Relaxed surfaces of Ga9Ti30C18O6Cs (P-62m)

Miller indices refer to the conventional cell with roughly a = 5.3 Å, c = 34.6 Å. A slab's termination, or an adsorbate's site, needn't be the most stable one. Unless it was free, the lattice is the bulk crystal's, which may come from another functional.

A (11-22) slab (72 C, 4 Cs, 36 Ga, 24 O and 120 Ti atoms), relaxed in r2SCAN with the first 155 atoms held:
256
Lattice="9.1713 0 0 0 35.0074 0 0 0 31.3376" pbc="T T F"
Ti 1.529 0.973 12.501
Ti 4.586 0.973 12.501
Ti 7.643 0.973 12.501
Ga 1.528 24.5 12.53
Ga 4.586 24.5 12.529
Ga 7.643 24.5 12.53
C 0 30.433 12.545
C 3.057 30.433 12.545
C 6.114 30.433 12.545
O 1.519 13.626 12.646
O 7.653 13.626 12.646
O 4.586 13.624 12.663
C 0 21.122 12.906
C 3.057 21.106 12.903
C 6.114 21.106 12.903
C 1.529 4.602 13.056
C 4.586 4.602 13.056
C 7.643 4.602 13.056
Ti 1.529 29.018 13.221
Ti 4.586 29.018 13.221
Ti 7.643 29.018 13.221
Ti 0 12.521 13.388
Ti 3.046 12.524 13.369
Ti 6.125 12.524 13.369
O 1.519 18.713 13.424
O 4.586 18.711 13.441
O 7.653 18.713 13.424
C 0 1.905 13.536
C 3.057 1.905 13.536
C 6.114 1.905 13.536
Ti 1.528 22.083 13.945
Ti 4.586 22.083 13.946
Ti 7.643 22.083 13.945
C 0 27.603 13.897
C 3.057 27.603 13.897
C 6.114 27.603 13.897
Ga 1.528 33.539 13.913
Ga 4.586 33.539 13.913
Ga 7.643 33.539 13.913
C 4.586 11.082 14.048
Ti 0 5.534 14.091
Ti 3.057 5.534 14.092
Ti 6.114 5.534 14.092
C 1.529 11.098 14.05
C 7.643 11.098 14.05
Ti 3.046 19.549 14.444
Ti 6.125 19.549 14.444
Ti 0 19.546 14.463
Ti 0 31.231 14.453
Ti 3.057 31.231 14.453
Ti 6.114 31.231 14.453
Ti 1.529 3.053 14.605
Ti 4.586 3.053 14.605
Ti 7.643 3.053 14.605
Ti 1.529 26.403 14.607
Ti 4.586 26.403 14.606
Ti 7.643 26.403 14.607
Ti 0 9.854 14.753
Ti 3.058 9.854 14.752
Ti 6.114 9.854 14.752
Cs 4.586 15.902 14.785
Ti 0 0.572 15.118
Ti 3.057 0.572 15.118
Ti 6.114 0.572 15.118
Ga 0 24.099 15.146
Ga 3.057 24.099 15.147
Ga 6.114 24.099 15.147
C 1.529 30.032 15.162
C 4.586 30.032 15.162
C 7.643 30.032 15.162
Ga 1.528 7.571 15.296
Ga 4.586 7.571 15.296
Ga 7.643 7.571 15.296
O 0 13.223 15.28
O 3.067 13.226 15.263
O 6.104 13.226 15.263
C 1.529 20.705 15.52
C 4.586 20.721 15.523
C 7.643 20.705 15.52
C 0 4.201 15.673
C 3.057 4.201 15.673
C 6.114 4.201 15.673
Ti 0 28.618 15.838
Ti 3.057 28.618 15.838
Ti 6.114 28.618 15.838
Ti 1.539 12.124 15.986
Ti 4.586 12.121 16.005
Ti 7.632 12.124 15.986
O 3.067 18.313 16.041
O 6.104 18.313 16.041
O 0 18.31 16.058
C 1.529 1.504 16.153
C 4.586 1.504 16.153
C 7.643 1.504 16.153
C 1.529 27.202 16.514
C 4.586 27.202 16.514
C 7.643 27.202 16.514
Ga 0 33.139 16.53
Ga 3.057 33.139 16.53
Ga 6.114 33.139 16.53
Ti 0 21.682 16.563
Ti 3.058 21.683 16.562
Ti 6.114 21.683 16.562
Ti 1.529 5.134 16.709
Ti 4.586 5.134 16.709
Ti 7.643 5.134 16.709
C 0 10.682 16.665
C 3.057 10.698 16.667
C 6.114 10.698 16.667
Ti 1.539 19.148 17.061
Ti 4.586 19.145 17.08
Ti 7.632 19.148 17.061
Ti 1.529 30.831 17.07
Ti 4.586 30.831 17.07
Ti 7.643 30.831 17.07
Ti 0 2.652 17.222
Ti 3.057 2.652 17.222
Ti 6.114 2.652 17.222
Ti 0 26.003 17.224
Ti 3.057 26.003 17.224
Ti 6.114 26.003 17.224
Ti 1.528 9.454 17.369
Ti 4.586 9.454 17.371
Ti 7.643 9.454 17.369
Cs 0 15.501 17.402
Ti 1.529 0.172 17.735
Ti 4.586 0.172 17.735
Ti 7.643 0.172 17.735
Ga 1.528 23.699 17.764
Ga 4.586 23.699 17.764
Ga 7.643 23.699 17.764
C 0 29.632 17.779
C 3.057 29.632 17.779
C 6.114 29.632 17.779
Ga 0 7.171 17.913
Ga 3.057 7.171 17.913
Ga 6.114 7.171 17.913
O 1.519 12.825 17.88
O 4.586 12.823 17.897
O 7.653 12.825 17.88
C 0 20.321 18.14
C 3.057 20.305 18.137
C 6.114 20.305 18.137
C 1.529 3.801 18.29
C 4.586 3.801 18.29
C 7.643 3.801 18.29
Ti 1.529 28.217 18.455
Ti 4.586 28.217 18.455
Ti 7.643 28.217 18.455
Ti 0 11.72 18.622
Ti 3.046 11.723 18.603
Ti 6.125 11.723 18.603
C 0 1.104 18.77
C 3.057 1.104 18.77
C 6.114 1.104 18.77
O 1.525 19.832 8.371
O 4.586 19.84 8.368
O 7.646 19.832 8.371
Ga 1.528 34.313 8.997
Ga 4.586 34.312 8.997
Ga 7.643 34.313 8.997
Ti 0 20.238 9.32
Ti 3.057 20.24 9.318
Ti 6.114 20.24 9.318
Ti 0 32.008 9.307
Ti 3.057 32.008 9.307
Ti 6.114 32.008 9.307
C 1.529 30.797 9.862
C 4.586 30.797 9.862
C 7.643 30.797 9.862
Ti 0 1.409 9.988
Ti 3.057 1.409 9.988
Ti 6.114 1.409 9.988
C 1.529 21.568 10.388
C 4.586 21.566 10.389
C 7.643 21.568 10.388
Ti 0 29.446 10.696
Ti 3.057 29.446 10.696
Ti 6.114 29.446 10.696
O 0 19.109 10.805
O 3.052 19.128 10.802
O 6.12 19.128 10.802
C 1.529 2.397 10.881
C 4.586 2.397 10.881
C 7.643 2.397 10.881
C 1.529 28.013 11.22
C 4.586 28.013 11.22
C 7.643 28.013 11.22
Ti 0 22.456 11.297
Ti 3.059 22.454 11.299
Ti 6.112 22.454 11.299
Ga 0 33.952 11.314
Ga 3.057 33.952 11.314
Ga 6.114 33.952 11.314
Cs 0 16.09 11.797
Ti 1.529 31.663 11.835
Ti 4.586 31.663 11.835
Ti 7.643 31.663 11.835
Ti 1.534 19.95 11.912
Ti 4.586 19.928 11.91
Ti 7.637 19.95 11.912
Ti 0 26.842 11.95
Ti 3.057 26.842 11.95
Ti 6.114 26.842 11.95
Ti 0 3.423 12.093
Ti 3.057 3.423 12.093
Ti 6.114 3.423 12.093
Ti 1.53 21.285 19.067
Ti 4.586 21.293 19.063
Ti 7.642 21.285 19.067
C 0 26.871 19.234
C 3.057 26.871 19.233
C 6.114 26.871 19.233
Ti 0 4.754 19.339
Ti 3.057 4.754 19.339
Ti 6.114 4.754 19.339
C 1.528 10.312 19.259
C 4.586 10.302 19.252
C 7.643 10.312 19.259
Ti 1.529 2.29 19.734
Ti 4.586 2.291 19.735
Ti 7.643 2.29 19.734
Ti 1.529 25.633 19.762
Ti 4.586 25.631 19.76
Ti 7.642 25.633 19.762
Ti 0 9.006 19.978
Ti 3.055 9.003 19.973
Ti 6.117 9.003 19.973
Cs 4.586 14.858 19.999
Ga 0 23.341 20.093
Ga 3.057 23.341 20.097
Ga 6.114 23.341 20.097
Ga 1.525 6.762 20.508
Ga 4.586 6.76 20.508
Ga 7.646 6.762 20.508
O 0 12.412 20.534
O 3.079 12.447 20.54
O 6.092 12.447 20.54
C 0 3.315 20.949
C 3.057 3.317 20.949
C 6.114 3.317 20.949
Ti 4.586 11.215 21.039
Ti 1.53 11.257 21.036
Ti 7.641 11.257 21.036
Ti 1.528 4.306 21.84
Ti 4.586 4.31 21.841
Ti 7.643 4.306 21.84
C 0 9.947 21.943
C 3.059 9.939 21.942
C 6.112 9.939 21.942
Ti 1.527 8.739 22.484
Ti 4.586 8.721 22.484
Ti 7.645 8.739 22.484
Ga 0 6.429 22.82
Ga 3.051 6.427 22.82
Ga 6.121 6.427 22.82
